Relaxed structures: Pb(001) on ZrO2(−111) (baddeleyite structure)

The metal film is strained to fit the substrate, and the learned potential PET-MAD placed it. DFT then relaxed the substrate's upper half and the film's two nearest planes, with the rest of the film rigid.

The strained film alone (44 Pb atoms), relaxed in r2SCAN+rVV10:
44
Lattice="-3.4999 6.5657 0 -16.7639 -6.5657 0 0 0 30.0452" pbc="T T F"
Pb -17.142 -4.866 16.629
Pb -12.339 -3.78 16.628
Pb -7.532 -2.659 16.631
Pb -15.218 -2.047 16.617
Pb -17.92 -0.148 16.639
Pb -5.329 0.471 16.648
Pb -12.989 1.086 16.625
Pb -8.164 2.206 16.629
Pb -3.296 3.353 16.633
Pb -6.133 5.111 16.641
Pb -10.273 -0.812 16.653
Pb -12.73 -1.398 18.925
Pb -7.815 -0.193 18.941
Pb -15.483 0.411 18.934
Pb -2.897 1.004 18.928
Pb -8.551 4.58 18.941
Pb -3.635 5.784 18.901
Pb -14.76 -4.342 18.989
Pb -9.92 -3.184 18.994
Pb -17.602 -2.551 18.971
Pb -10.604 1.581 18.955
Pb -5.721 2.786 18.983
Pb -17.236 -4.956 21.66
Pb -12.346 -3.762 21.66
Pb -7.456 -2.569 21.66
Pb -15.143 -1.972 21.66
Pb -10.253 -0.778 21.66
Pb -17.939 -0.181 21.66
Pb -5.363 0.416 21.66
Pb -13.049 1.013 21.66
Pb -8.159 2.207 21.66
Pb -3.269 3.4 21.66
Pb -6.066 5.191 21.66
Pb -14.791 -4.359 24.137
Pb -9.901 -3.165 24.137
Pb -17.588 -2.568 24.137
Pb -12.698 -1.375 24.137
Pb -7.808 -0.181 24.137
Pb -15.494 0.416 24.137
Pb -2.917 1.013 24.137
Pb -10.604 1.61 24.137
Pb -5.714 2.803 24.137
Pb -8.511 4.594 24.137
Pb -3.621 5.788 24.137

The substrate's slab alone (72 O and 36 Zr atoms), relaxed in r2SCAN+rVV10:
108
Lattice="-3.4999 6.5657 0 -16.7639 -6.5657 0 0 0 30.0452" pbc="T T F"
O -15.036 -4.994 5.5
O -11.781 1.572 5.5
O -5.027 1.572 5.5
O -12.062 -4.118 5.938
O -8.807 2.448 5.938
O -2.052 2.448 5.938
O -13.54 -0.765 6.017
O -6.785 -0.765 6.017
O -3.531 5.801 6.017
Zr -16.807 -5.068 6.373
O -16.651 -2.932 6.358
O -9.896 -2.932 6.358
Zr -13.553 1.498 6.373
Zr -6.798 1.498 6.373
O -6.641 3.634 6.358
Zr -18.663 -2.159 6.643
Zr -11.909 -2.158 6.643
Zr -8.654 4.407 6.643
O -17.293 -0.566 6.698
O -10.539 -0.566 6.698
O -3.784 -0.566 6.698
Zr -13.665 -5.064 6.938
Zr -15.328 -1.451 6.913
Zr -8.573 -1.451 6.913
Zr -10.41 1.501 6.938
Zr -3.656 1.501 6.938
Zr -5.319 5.115 6.913
O -13.868 -2.895 7.44
O -10.614 3.671 7.44
O -3.859 3.671 7.44
O -15.164 0.525 7.634
O -8.409 0.525 7.634
O -1.655 0.525 7.634
O -15.634 -5.116 7.989
O -12.379 1.45 7.989
O -5.624 1.45 7.989
O -18.417 -2.476 8.623
O -11.662 -2.476 8.623
O -8.408 4.09 8.623
O -15.614 -1.76 9.001
O -8.859 -1.76 9.001
O -5.605 4.805 9.001
O -13.394 -4.858 9.226
O -10.139 1.708 9.226
O -3.384 1.708 9.226
Zr -13.639 -2.649 9.546
Zr -6.884 -2.649 9.546
Zr -3.63 3.917 9.546
O -13.421 -0.604 9.634
O -6.667 -0.604 9.634
O -3.412 5.962 9.634
Zr -15.389 0.289 9.808
Zr -8.634 0.289 9.808
Zr -1.88 0.289 9.808
Zr -15.375 -5.611 9.969
Zr -12.12 0.954 9.969
Zr -5.365 0.954 9.969
O -17.344 -4.694 10.137
O -14.09 1.872 10.137
O -7.335 1.872 10.137
Zr -17.142 -2.643 10.245
Zr -10.387 -2.643 10.245
Zr -7.132 3.922 10.245
O -17.346 -0.462 10.552
O -10.591 -0.462 10.552
O -3.837 -0.462 10.552
O -15.15 -3.553 10.78
O -11.896 3.013 10.78
O -5.141 3.013 10.78
O -12.351 -2.826 11.163
O -9.097 3.739 11.163
O -2.342 3.739 11.163
O -15.123 -0.193 11.793
O -8.368 -0.193 11.793
O -1.614 -0.193 11.793
O -15.589 -5.844 12.139
O -12.335 0.722 12.139
O -5.58 0.722 12.139
O -16.896 -2.414 12.352
O -10.141 -2.414 12.352
O -6.887 4.152 12.352
Zr -15.429 -3.862 12.861
Zr -17.088 -0.248 12.851
Zr -10.333 -0.248 12.851
Zr -3.579 -0.248 12.851
Zr -12.174 2.703 12.861
Zr -5.42 2.703 12.861
O -13.465 -4.746 13.087
Zr -12.097 -3.151 13.143
O -10.211 1.82 13.087
O -3.456 1.82 13.087
Zr -8.843 3.414 13.143
Zr -2.088 3.414 13.143
O -14.11 -2.38 13.422
O -7.355 -2.38 13.422
Zr -13.947 -0.242 13.407
Zr -7.192 -0.242 13.407
O -4.1 4.185 13.422
Zr -3.937 6.323 13.407
O -17.215 -4.553 13.759
O -13.961 2.013 13.759
O -7.206 2.013 13.759
O -18.699 -1.191 13.851
O -11.944 -1.191 13.851
O -5.189 -1.191 13.851
O -15.719 -0.316 14.286
O -8.964 -0.316 14.286
O -2.21 -0.316 14.286

The strained film alone (44 Pb atoms), relaxed in r2SCAN+rVV10:
44
Lattice="-3.4999 6.5657 0 -16.7639 -6.5657 0 0 0 30.0452" pbc="T T F"
Pb -17.226 -4.96 16.208
Pb -12.336 -3.766 16.208
Pb -7.446 -2.572 16.208
Pb -15.133 -1.976 16.208
Pb -10.242 -0.782 16.208
Pb -17.929 -0.185 16.208
Pb -5.352 0.412 16.208
Pb -13.039 1.009 16.208
Pb -8.149 2.203 16.208
Pb -3.259 3.396 16.208
Pb -6.055 5.187 16.208
Pb -14.783 -4.362 18.525
Pb -9.893 -3.169 18.525
Pb -17.58 -2.572 18.525
Pb -12.69 -1.378 18.525
Pb -7.8 -0.184 18.525
Pb -15.486 0.413 18.525
Pb -2.909 1.01 18.525
Pb -10.596 1.606 18.525
Pb -5.706 2.8 18.525
Pb -8.503 4.591 18.525
Pb -3.613 5.785 18.525
Pb -17.227 -4.958 21.248
Pb -12.336 -3.764 21.248
Pb -7.446 -2.57 21.248
Pb -15.133 -1.973 21.248
Pb -10.243 -0.78 21.248
Pb -17.93 -0.183 21.248
Pb -5.353 0.414 21.248
Pb -13.04 1.011 21.248
Pb -8.149 2.205 21.248
Pb -3.259 3.399 21.248
Pb -6.056 5.189 21.248
Pb -14.781 -4.361 23.725
Pb -9.891 -3.167 23.725
Pb -17.578 -2.57 23.725
Pb -12.688 -1.376 23.725
Pb -7.798 -0.183 23.725
Pb -15.485 0.414 23.725
Pb -2.908 1.011 23.725
Pb -10.594 1.608 23.725
Pb -5.704 2.802 23.725
Pb -8.501 4.592 23.725
Pb -3.611 5.786 23.725
